Relaxed point defects in CdSnAs2 (I-42d)

Each is one defect in a periodic cell, named by the atoms that it adds and removes. Nearby atoms may have rearranged, and its site needn't be the most stable one. Unless it was free, the lattice is the bulk crystal's, which may come from another functional.

Cd in place of one Sn atom (As24Cd13Sn11, charge -1, atomic moments summing to 0.6 μB), relaxed in r2SCAN:
48
Lattice="3.0724 -9.2172 -6.012 3.0724 9.2172 -6.012 9.2172 -3.0724 6.012" pbc="T T T"
Cd 6.132 0.005 -11.976
Cd 6.2 -3.085 -9.028
Sn 9.218 -0.057 -9.034
Cd 6.087 3.071 -9.028
As 7.658 -1.487 -7.563
As 4.614 -4.621 -7.517
As 4.615 1.498 -7.543
Cd 9.153 -3.043 -6.056
Sn 6.151 -6.153 -6.024
Cd 3.091 -3.048 -5.972
Cd 6.143 -0.006 -5.986
Sn 12.256 -0.003 -6.022
Cd 3.106 3.035 -6.029
Sn 6.162 6.115 -6.011
Cd 9.218 3.032 -5.941
As 4.651 -7.672 -4.497
As 7.635 -4.592 -4.513
As 13.782 -4.602 -4.47
As 4.647 -1.553 -4.508
As 10.725 -1.529 -4.534
As 7.645 1.537 -4.502
As 4.669 4.565 -4.513
Cd 9.206 -6.132 -3.008
Sn 6.074 -3.089 -3.004
Sn 12.27 -3.015 -3
Cd 3.086 -0.077 -3.01
Cd 9.208 0.051 -3.012
Sn 6.214 3.057 -2.996
Sn 12.294 3.069 -2.983
As 10.755 -10.722 -1.496
As 7.664 -7.711 -1.525
As 4.609 -4.642 -1.484
As 10.756 -4.575 -1.51
As 1.526 -1.568 -1.458
As 7.695 -1.594 -1.54
As 4.606 1.568 -1.533
As 10.756 1.565 -1.47
As 7.688 4.61 -1.473
Cd 6.17 0.002 -0.058
Sn 9.227 -3.067 -0.001
Sn 9.22 3.092 0.023
As 10.695 -7.665 1.473
As 7.728 -4.608 1.508
As 4.621 -1.537 1.46
As 10.743 -1.543 1.518
As 7.703 1.533 1.499
Cd 6.15 -3.072 3.002
Sn 9.226 0.004 3.01

Sn in place of one Cd atom (As24Cd11Sn13, charge +2), relaxed in r2SCAN:
48
Lattice="3.0724 -9.2172 -6.012 3.0724 9.2172 -6.012 9.2172 -3.0724 6.012" pbc="T T T"
Cd 6.21 -3.082 -8.992
Sn 9.215 -0.064 -8.992
Cd 6.073 3.105 -8.995
As 4.6 -4.615 -7.525
As 7.671 -1.519 -7.467
As 4.613 1.51 -7.496
Sn 6.156 -6.131 -6.078
Sn 3.076 -9.215 -6.01
Cd 9.19 -3.115 -5.977
Sn 6.13 -0.002 -5.993
Sn 12.254 0.009 -5.966
Cd 3.082 3.081 -6.013
Cd 9.199 3.061 -6.034
Sn 6.166 6.131 -5.969
As 4.621 -7.667 -4.493
As 7.609 -4.643 -4.485
As 13.81 -4.612 -4.499
As 4.612 -1.537 -4.499
As 10.749 -1.544 -4.505
As 7.652 1.538 -4.518
As 4.635 4.603 -4.504
Cd 9.215 -6.142 -3.009
Sn 6.129 -3.063 -3.014
Sn 12.28 -3.016 -2.997
Cd 9.188 0.002 -3.011
Cd 3.099 0.064 -3.029
Sn 6.153 3.063 -3.02
Sn 12.221 3.073 -3.043
Cd 9.202 6.074 -3.028
As 10.75 -10.733 -1.514
As 7.684 -7.724 -1.524
As 4.587 -4.567 -1.518
As 10.768 -4.585 -1.536
As 7.673 -1.566 -1.51
As 1.541 -1.548 -1.519
As 10.756 1.543 -1.517
As 4.634 1.556 -1.495
As 7.661 4.58 -1.493
Sn 9.213 3.05 -0.059
Cd 12.286 -6.124 -0.009
Sn 9.228 -3.071 -0.047
Cd 6.184 0.011 0.012
As 7.703 -4.598 1.449
As 10.718 -7.648 1.497
As 4.608 -1.525 1.513
As 10.735 -1.545 1.468
As 7.734 1.553 1.526
Sn 9.281 0.004 2.967
